Relaxed structures from a DFT study of Al substituting for Mo at the (211) twin boundary in C11b MoSi2

They can include metastable forms and reference structures, such as a clean host or a free molecule. Learned potentials proposed many of the starting structures, and made any amorphous part.

A periodic cell (AlMo53Si108), relaxed in r2SCAN with the first 27 atoms held:
162
Lattice="9.3072 3.9741 0 -2.8638 7.9482 0 0 0 25.7905" pbc="T T T"
Si 2.416 1.408 0
Mo 4.375 2.888 0
Si -0.39 4.099 0
Si 6.769 4.099 0
Si 4.564 5.382 0
Mo -0.637 6.862 0
Mo 6.523 6.862 0
Si 1.757 8.073 0
Si 6.712 9.357 0
Si 1.405 5.664 1.226
Si 8.564 5.664 1.226
Si 3.553 9.638 1.226
Mo 1.447 3.079 1.564
Mo 3.594 7.053 1.564
Mo 5.742 11.027 1.564
Si 3.587 4.451 1.991
Si -1.425 8.425 1.991
Si 5.735 8.425 1.991
Si 3.587 4.451 23.8
Si -1.425 8.425 23.8
Si 5.735 8.425 23.8
Mo 1.447 3.079 24.226
Mo 3.594 7.053 24.226
Mo 5.742 11.027 24.226
Si 1.405 5.664 24.564
Si 8.564 5.664 24.564
Si 3.553 9.638 24.564
Si 3.619 1.92 2.441
Si -1.393 5.894 2.441
Si 5.766 5.894 2.442
Mo 0.712 7.295 2.946
Mo 7.873 7.294 2.949
Mo 5.725 3.321 2.953
Si 0.698 4.711 3.422
Si 7.858 4.713 3.425
Si 2.846 8.686 3.423
Si 0.732 2.184 3.843
Si 2.878 6.159 3.845
Si 5.028 10.133 3.845
Mo 2.872 3.579 4.334
Mo -2.139 7.553 4.334
Mo 5.021 7.554 4.333
Si 5.017 4.99 4.829
Si 0.007 8.96 4.826
Si 7.163 8.964 4.826
Si 0.023 6.425 5.245
Si 5.033 2.452 5.254
Si 7.179 6.428 5.254
Mo 0.018 3.848 5.759
Mo 7.185 3.85 5.772
Mo 2.164 7.817 5.757
Si 0.019 1.267 6.208
Si 2.162 5.24 6.215
Si 4.309 9.213 6.214
Si 2.167 2.712 6.676
Si 4.31 6.683 6.678
Si 6.468 10.65 6.683
Mo 4.304 4.104 7.143
Mo -0.698 8.073 7.149
Mo 6.454 8.076 7.146
Si -0.701 5.487 7.641
Si 6.451 5.499 7.643
Si 1.44 9.471 7.641
Si -0.703 2.945 8.074
Si 6.462 2.957 8.074
Si 1.453 6.925 8.08
Mo 1.447 4.341 8.603
Mo 8.629 4.368 8.589
Mo 3.582 8.343 8.572
Si 1.462 1.766 8.983
Si 3.602 5.768 9.041
Si 5.74 9.738 9.049
Si 3.64 3.237 9.47
Si -1.38 7.173 9.466
Si 5.776 7.203 9.473
Mo -1.391 4.619 9.932
Mo 5.765 4.635 9.925
Mo 0.709 8.617 9.962
Si 0.704 6.041 10.494
Si 7.849 6.015 10.484
Si 2.869 10.01 10.459
Si 0.751 3.535 10.933
Si 7.887 3.513 10.902
Si 2.889 7.471 10.905
Mo 2.912 4.877 11.316
Mo 5.023 8.83 11.32
Al 1.066 0.752 11.563
Si 3.128 2.394 11.728
Si -2.135 6.144 11.69
Si 5.062 6.264 11.668
Si -0.322 2.555 12.805
Mo -0.08 5.071 12.932
Mo 7.023 5.066 12.902
Si 1.942 6.501 12.863
Mo 2.123 9.007 12.92
Si 4.042 10.519 12.879
Si 4.717 3.858 13.008
Si 6.806 7.815 12.995
Si -0.098 7.721 13.441
Si 2.768 2.31 14.037
Si -2.182 6.265 14.085
Si 4.99 6.262 14.123
Mo 0.662 0.903 14.431
Mo 2.82 4.87 14.481
Mo 4.96 8.848 14.472
Si 0.667 3.492 14.881
Si 7.838 3.504 14.891
Si 2.852 7.453 14.906
Si 7.801 6.034 15.315
Si 2.796 10.002 15.331
Si 0.666 6.017 15.358
Mo -1.458 4.633 15.827
Mo 5.699 4.62 15.834
Mo 0.672 8.589 15.792
Si 3.566 3.222 16.302
Si -1.454 7.191 16.331
Si 5.72 7.208 16.323
Si 1.392 1.788 16.743
Si 5.687 9.738 16.744
Si 3.547 5.756 16.755
Mo 1.404 4.359 17.227
Mo 8.566 4.369 17.215
Mo 3.545 8.343 17.229
Si -0.741 2.961 17.711
Si 6.422 2.959 17.718
Si 1.41 6.935 17.717
Si 6.412 5.495 18.15
Si -0.746 5.491 18.151
Si 1.408 9.469 18.169
Mo 4.271 4.099 18.639
Mo -0.736 8.079 18.634
Mo 6.417 8.077 18.641
Si 2.127 2.708 19.109
Si 4.277 6.682 19.114
Si 6.424 10.656 19.111
Si -0.021 1.267 19.574
Si 2.126 5.239 19.576
Si 4.276 9.215 19.579
Mo -0.017 3.845 20.036
Mo 7.145 3.846 20.034
Mo 2.132 7.818 20.038
Si 5.005 2.452 20.54
Si -0.007 6.425 20.539
Si 7.152 6.425 20.538
Si 4.991 4.988 20.961
Si -0.021 8.963 20.963
Si 7.14 8.963 20.963
Mo 2.852 3.579 21.457
Mo -2.159 7.554 21.455
Mo 5 7.554 21.458
Si 0.713 2.185 21.945
Si 2.862 6.158 21.948
Si 5.01 10.133 21.947
Si 0.683 4.712 22.367
Si 7.843 4.712 22.367
Si 2.831 8.686 22.368
Mo 5.711 3.319 22.843
Mo 0.699 7.293 22.844
Mo 7.859 7.293 22.844
Si 3.608 1.919 23.345
Si -1.404 5.894 23.345
Si 5.756 5.893 23.344

A periodic cell (AlMo53Si108), relaxed in r2SCAN with the first 27 atoms held:
162
Lattice="9.3072 3.9741 0 -2.8638 7.9482 0 0 0 25.7905" pbc="T T T"
Si 2.416 1.408 0
Mo 4.375 2.888 0
Si -0.39 4.099 0
Si 6.769 4.099 0
Si 4.564 5.382 0
Mo -0.637 6.862 0
Mo 6.523 6.862 0
Si 1.757 8.073 0
Si 6.712 9.357 0
Si 1.405 5.664 1.226
Si 8.564 5.664 1.226
Si 3.553 9.638 1.226
Mo 1.447 3.079 1.564
Mo 3.594 7.053 1.564
Mo 5.742 11.027 1.564
Si 3.587 4.451 1.991
Si -1.425 8.425 1.991
Si 5.735 8.425 1.991
Si 3.587 4.451 23.8
Si -1.425 8.425 23.8
Si 5.735 8.425 23.8
Mo 1.447 3.079 24.226
Mo 3.594 7.053 24.226
Mo 5.742 11.027 24.226
Si 1.405 5.664 24.564
Si 8.564 5.664 24.564
Si 3.553 9.638 24.564
Si 3.615 1.917 2.433
Si -1.397 5.892 2.439
Si 5.763 5.891 2.438
Mo 0.706 7.291 2.95
Mo 5.718 3.317 2.95
Mo 7.866 7.292 2.952
Si 0.69 4.708 3.418
Si 7.85 4.71 3.422
Si 2.84 8.681 3.413
Si 0.723 2.183 3.842
Si 2.875 6.153 3.833
Si 5.021 10.131 3.842
Mo 2.862 3.576 4.334
Mo 5.012 7.55 4.333
Mo -2.139 7.554 4.355
Si 5.005 4.984 4.828
Si 0 8.962 4.816
Si 7.153 8.956 4.827
Si 5.023 2.449 5.243
Si 0.015 6.415 5.243
Si 7.162 6.42 5.248
Mo 2.156 7.809 5.749
Mo 0 3.842 5.76
Mo 7.16 3.84 5.755
Si -0.008 1.264 6.21
Si 2.152 5.225 6.204
Si 4.298 9.208 6.202
Si 2.151 2.698 6.68
Si 4.3 6.667 6.676
Si 6.439 10.646 6.682
Mo 4.292 4.078 7.159
Mo -0.701 8.074 7.171
Mo 6.423 8.069 7.157
Si -0.718 5.49 7.641
Si 6.435 5.486 7.642
Si 1.452 9.455 7.576
Si 1.462 6.908 8.024
Si 6.453 2.943 8.072
Si -0.723 2.955 8.066
Mo 1.451 4.351 8.575
Mo 8.591 4.361 8.555
Mo 3.561 8.327 8.586
Si 1.36 1.784 9.017
Si 3.589 5.753 9.057
Si 5.728 9.724 9.053
Si 3.626 3.238 9.521
Si -1.47 7.186 9.451
Si 5.779 7.19 9.496
Mo -1.402 4.628 9.936
Mo 5.756 4.61 9.936
Al 0.706 8.534 10.038
Si 0.698 5.967 10.472
Si 7.85 6.024 10.459
Si 2.909 9.997 10.501
Si 0.73 3.481 10.918
Si 7.894 3.485 10.903
Si 3 7.446 10.96
Mo 0.717 0.878 11.312
Mo 2.878 4.867 11.333
Mo 5.052 8.831 11.337
Si 5.093 6.231 11.705
Si -2.07 6.272 11.686
Si 2.877 2.301 11.793
Si -0.256 2.578 12.899
Mo -0.075 5.071 12.894
Mo 7.114 5.054 12.889
Si 1.873 6.564 12.871
Mo 2.116 9.055 12.876
Si 4.072 10.517 12.896
Si 4.717 3.853 13.01
Si -0.325 7.834 13.027
Si 6.852 7.815 12.955
Si 2.83 2.328 14.117
Si -2.155 6.267 14.12
Si 5.003 6.275 14.113
Mo 0.665 0.901 14.473
Mo 2.816 4.892 14.479
Mo 4.989 8.845 14.472
Si 0.69 3.508 14.908
Si 7.858 3.5 14.906
Si 2.846 7.473 14.889
Si 0.666 6.042 15.346
Si 7.822 6.037 15.347
Si 2.812 10.004 15.327
Mo -1.442 4.634 15.836
Mo 5.714 4.631 15.823
Mo 0.699 8.609 15.816
Si 3.581 3.244 16.318
Si -1.43 7.214 16.326
Si 5.734 7.212 16.322
Si 3.555 5.774 16.749
Si 1.407 1.798 16.751
Si 5.703 9.742 16.751
Mo 1.414 4.376 17.238
Mo 8.573 4.375 17.233
Mo 3.561 8.35 17.229
Si -0.727 2.965 17.727
Si 6.431 2.964 17.722
Si 1.421 6.942 17.721
Si 1.41 9.476 18.147
Si -0.736 5.502 18.153
Si 6.422 5.5 18.152
Mo 4.282 4.11 18.644
Mo -0.73 8.085 18.644
Mo 6.428 8.083 18.646
Si 2.137 2.715 19.113
Si 4.284 6.688 19.112
Si 6.433 10.662 19.114
Si -0.013 1.272 19.581
Si 2.134 5.247 19.58
Si 4.282 9.22 19.579
Mo 7.151 3.849 20.041
Mo -0.01 3.85 20.043
Mo 2.139 7.825 20.04
Si 5.01 2.456 20.539
Si -0.001 6.43 20.541
Si 7.158 6.429 20.541
Si 4.997 4.994 20.963
Si -0.014 8.968 20.964
Si 7.145 8.967 20.964
Mo 2.857 3.584 21.46
Mo -2.154 7.558 21.46
Mo 5.005 7.558 21.46
Si 0.717 2.188 21.947
Si 2.865 6.162 21.947
Si 5.013 10.136 21.946
Si 0.686 4.716 22.369
Si 7.845 4.715 22.369
Si 2.834 8.689 22.369
Mo 5.714 3.322 22.846
Mo 0.703 7.297 22.847
Mo 7.862 7.296 22.847
Si 3.61 1.921 23.345
Si -1.402 5.895 23.345
Si 5.757 5.895 23.345

A periodic cell (AlMo53Si108), relaxed in r2SCAN with the first 27 atoms held:
162
Lattice="9.3072 3.9741 0 -2.8638 7.9482 0 0 0 25.7905" pbc="T T T"
Si 2.416 1.408 0
Mo 4.375 2.888 0
Si -0.39 4.099 0
Si 6.769 4.099 0
Si 4.564 5.382 0
Mo -0.637 6.862 0
Mo 6.523 6.862 0
Si 1.757 8.073 0
Si 6.712 9.357 0
Si 1.405 5.664 1.226
Si 8.564 5.664 1.226
Si 3.553 9.638 1.226
Mo 1.447 3.079 1.564
Mo 3.594 7.053 1.564
Mo 5.742 11.027 1.564
Si 3.587 4.451 1.991
Si -1.425 8.425 1.991
Si 5.735 8.425 1.991
Si 3.587 4.451 23.8
Si -1.425 8.425 23.8
Si 5.735 8.425 23.8
Mo 1.447 3.079 24.226
Mo 3.594 7.053 24.226
Mo 5.742 11.027 24.226
Si 1.405 5.664 24.564
Si 8.564 5.664 24.564
Si 3.553 9.638 24.564
Si 3.614 1.919 2.441
Si -1.397 5.894 2.441
Si 5.762 5.893 2.439
Mo 5.719 3.321 2.941
Mo 0.706 7.295 2.942
Mo 7.867 7.295 2.942
Si 0.691 4.713 3.42
Si 7.851 4.713 3.419
Si 2.839 8.686 3.419
Si 0.723 2.185 3.843
Si 2.87 6.158 3.841
Si 5.019 10.133 3.841
Mo 2.864 3.579 4.327
Mo -2.147 7.555 4.329
Mo 5.012 7.553 4.324
Si 5.005 4.988 4.821
Si -0.006 8.964 4.825
Si 7.154 8.963 4.821
Si 5.018 2.45 5.244
Si 0.008 6.426 5.25
Si 7.167 6.424 5.245
Mo 0.001 3.845 5.747
Mo 7.161 3.844 5.743
Mo 2.148 7.818 5.744
Si -0.002 1.266 6.211
Si 2.144 5.239 6.208
Si 4.295 9.212 6.2
Si 2.148 2.711 6.677
Si 4.298 6.676 6.665
Si 6.446 10.656 6.673
Mo 4.293 4.101 7.138
Mo -0.717 8.08 7.148
Mo 6.44 8.074 7.133
Si -0.727 5.495 7.637
Si 6.436 5.492 7.632
Si 1.426 9.472 7.629
Si -0.715 2.956 8.059
Si 6.45 2.959 8.051
Si 1.437 6.928 8.064
Mo 3.584 8.332 8.541
Mo 1.426 4.372 8.56
Mo 8.584 4.367 8.555
Si 1.416 1.794 9.042
Si 3.572 5.752 9.036
Si 5.72 9.737 9.025
Si 3.595 3.225 9.486
Si -1.417 7.208 9.474
Si 5.749 7.197 9.454
Mo -1.434 4.627 9.939
Mo 5.731 4.613 9.947
Mo 0.728 8.61 9.931
Si 0.675 6.029 10.44
Si 7.838 6.018 10.441
Si 2.85 9.978 10.361
Si 0.698 3.497 10.897
Si 7.856 3.481 10.913
Si 2.864 7.456 10.867
Mo 0.678 0.887 11.319
Mo 2.854 4.855 11.334
Mo 4.999 8.83 11.289
Si 2.791 2.287 11.705
Si -2.173 6.236 11.665
Si 5.046 6.276 11.665
Si -0.3 2.562 12.895
Si 4.724 3.97 12.899
Mo -0.084 5.048 12.895
Mo 7.082 5.037 12.895
Si 1.854 6.518 12.895
Si -0.513 7.67 12.896
Si 6.813 7.824 12.898
Al 1.867 8.985 12.895
Si 3.92 10.452 12.894
Si 2.79 2.288 14.085
Si -2.174 6.236 14.125
Si 5.045 6.277 14.125
Mo 0.677 0.888 14.471
Mo 2.853 4.855 14.458
Mo 4.997 8.831 14.502
Si 0.697 3.497 14.894
Si 7.855 3.481 14.877
Si 2.863 7.456 14.923
Si 7.837 6.018 15.349
Si 0.673 6.029 15.351
Si 2.849 9.978 15.429
Mo 5.73 4.613 15.842
Mo -1.436 4.626 15.851
Mo 0.726 8.61 15.859
Si 3.594 3.225 16.305
Si -1.418 7.208 16.316
Si 5.748 7.197 16.336
Si 1.415 1.794 16.748
Si 3.571 5.752 16.755
Si 5.718 9.737 16.766
Mo 1.425 4.372 17.23
Mo 8.583 4.367 17.235
Mo 3.582 8.332 17.25
Si -0.717 2.956 17.731
Si 6.449 2.959 17.74
Si 1.436 6.928 17.726
Si -0.728 5.495 18.153
Si 6.435 5.492 18.159
Si 1.424 9.472 18.162
Mo -0.718 8.081 18.643
Mo 4.292 4.102 18.653
Mo 6.439 8.074 18.657
Si 2.147 2.711 19.113
Si 4.297 6.676 19.126
Si 6.445 10.657 19.118
Si -0.003 1.266 19.579
Si 2.143 5.239 19.582
Si 4.294 9.212 19.591
Mo 0.001 3.845 20.043
Mo 7.16 3.844 20.047
Mo 2.148 7.818 20.046
Si 5.018 2.45 20.546
Si 0.008 6.426 20.541
Si 7.167 6.424 20.545
Si 5.005 4.988 20.969
Si -0.007 8.964 20.965
Si 7.153 8.964 20.969
Mo 2.864 3.579 21.463
Mo -2.147 7.555 21.461
Mo 5.012 7.553 21.466
Si 0.723 2.185 21.948
Si 2.87 6.158 21.949
Si 5.019 10.133 21.95
Si 0.691 4.713 22.37
Si 7.851 4.713 22.371
Si 2.838 8.686 22.371
Mo 5.719 3.321 22.85
Mo 0.706 7.295 22.848
Mo 7.867 7.295 22.849
Si 3.614 1.919 23.349
Si -1.397 5.894 23.349
Si 5.762 5.893 23.351

A slab (AlMo53Si108), relaxed in r2SCAN with the first 27 atoms held:
162
Lattice="9.3072 3.9741 0 -2.8638 7.9482 0 0 0 37.88" pbc="T T F"
Si 3.594 4.459 16.245
Si -1.418 8.433 16.245
Si 5.742 8.433 16.245
Mo 1.453 3.088 16.674
Mo 3.601 7.062 16.674
Mo 5.749 11.036 16.674
Si 1.408 5.668 17.004
Si 8.568 5.668 17.004
Si 3.556 9.642 17.004
Si 2.414 1.414 18.241
Mo 4.373 2.893 18.238
Si -0.395 4.103 18.222
Si 6.764 4.103 18.222
Si 4.562 5.388 18.241
Mo -0.639 6.867 18.238
Mo 6.521 6.867 18.238
Si 1.752 8.077 18.222
Si 6.71 9.362 18.241
Si 1.387 5.667 19.472
Si 8.547 5.667 19.472
Si 3.535 9.641 19.472
Mo 1.431 3.083 19.799
Mo 3.579 7.056 19.799
Mo 5.727 11.031 19.799
Si 3.576 4.454 20.228
Si -1.435 8.428 20.228
Si 5.724 8.428 20.228
Si 7.036 10.148 6.369
Si 2.861 2.369 6.46
Si 4.8 6.348 6.459
Al 0.846 0.776 6.885
Mo 2.838 4.813 6.979
Mo 4.974 8.848 6.966
Si 0.695 3.52 7.363
Si 7.807 3.482 7.36
Si 2.823 7.464 7.367
Si 0.752 5.991 7.803
Si 7.85 5.989 7.828
Si 2.871 9.962 7.814
Mo -1.428 4.64 8.294
Mo 5.741 4.646 8.296
Mo 0.71 8.608 8.319
Si 3.609 3.226 8.691
Si 5.718 7.215 8.668
Si -1.383 7.144 8.758
Si 3.576 5.768 9.195
Si 5.723 9.747 9.191
Si 1.459 1.8 9.273
Mo 1.426 4.349 9.703
Mo 8.613 4.372 9.691
Mo 3.566 8.334 9.711
Si 6.444 2.967 10.145
Si -0.723 2.96 10.151
Si 1.438 6.927 10.159
Si -0.717 5.487 10.597
Si 6.441 5.509 10.575
Si 1.432 9.48 10.596
Mo 4.301 4.11 11.088
Mo -0.703 8.078 11.096
Mo 6.445 8.085 11.083
Si 2.165 2.716 11.572
Si 4.304 6.685 11.556
Si 6.457 10.655 11.559
Si 0.011 1.28 12.023
Si 2.155 5.252 12.025
Si 4.299 9.224 12.022
Mo 0.007 3.851 12.498
Mo 7.173 3.855 12.48
Mo 2.155 7.826 12.501
Si 5.031 2.458 12.982
Si 0.018 6.429 12.99
Si 7.174 6.431 12.979
Si 5.015 4.997 13.399
Si 0.004 8.968 13.41
Si 7.158 8.969 13.401
Mo 2.874 3.588 13.909
Mo -2.138 7.56 13.908
Mo 5.022 7.561 13.906
Si 0.731 2.192 14.392
Si 2.881 6.167 14.392
Si 5.028 10.142 14.389
Si 0.698 4.721 14.811
Si 7.859 4.722 14.805
Si 2.847 8.696 14.809
Mo 5.727 3.331 15.295
Mo 0.714 7.304 15.301
Mo 7.873 7.303 15.297
Si 3.621 1.928 15.794
Si -1.393 5.901 15.79
Si 5.767 5.902 15.79
Si 3.602 1.924 20.687
Si -1.41 5.898 20.687
Si 5.75 5.897 20.686
Mo 5.707 3.325 21.181
Mo 0.696 7.299 21.182
Mo 7.855 7.3 21.182
Si 0.68 4.717 21.666
Si 7.839 4.717 21.666
Si 2.828 8.691 21.666
Si 0.713 2.186 22.085
Si 2.861 6.16 22.085
Si 5.008 10.135 22.085
Mo 2.853 3.582 22.562
Mo -2.159 7.556 22.562
Mo 5 7.556 22.562
Si 4.992 4.995 23.072
Si -0.02 8.97 23.072
Si 7.14 8.97 23.072
Si 5.009 2.454 23.489
Si -0.002 6.428 23.489
Si 7.157 6.428 23.489
Mo -0.009 3.849 23.986
Mo 7.15 3.849 23.986
Mo 2.139 7.823 23.986
Si -0.012 1.271 24.459
Si 2.136 5.245 24.459
Si 4.284 9.219 24.459
Si 2.135 2.708 24.926
Si 4.283 6.682 24.926
Si 6.431 10.656 24.926
Mo 4.28 4.105 25.374
Mo -0.731 8.079 25.374
Mo 6.428 8.079 25.374
Si -0.726 5.505 25.855
Si 6.433 5.505 25.855
Si 1.422 9.479 25.855
Si -0.725 2.961 26.327
Si 6.434 2.961 26.327
Si 1.422 6.935 26.327
Mo 1.423 4.361 26.794
Mo 8.583 4.361 26.794
Mo 3.571 8.335 26.794
Si 1.41 1.785 27.301
Si 3.558 5.759 27.301
Si 5.706 9.733 27.301
Si 3.563 3.219 27.733
Si -1.449 7.193 27.733
Si 5.711 7.193 27.733
Mo -1.454 4.619 28.16
Mo 5.706 4.619 28.16
Mo 0.694 8.593 28.16
Si 0.687 6.026 28.677
Si 7.846 6.026 28.677
Si 2.835 10 28.677
Si 0.721 3.473 29.202
Si 7.88 3.473 29.202
Si 2.868 7.447 29.202
Mo 0.697 0.915 29.583
Mo 2.845 4.889 29.583
Mo 4.992 8.863 29.583
Si 2.868 2.256 30.056
Si -2.144 6.23 30.056
Si 5.016 6.23 30.056
Si 4.951 3.745 30.5
Si -0.06 7.719 30.5
Si 7.099 7.719 30.5
Mo -0.049 5.079 30.895
Mo 7.11 5.079 30.895
Mo 2.099 9.053 30.895
Si -0.202 2.611 31.382
Si 1.945 6.585 31.382
Si 4.093 10.559 31.382
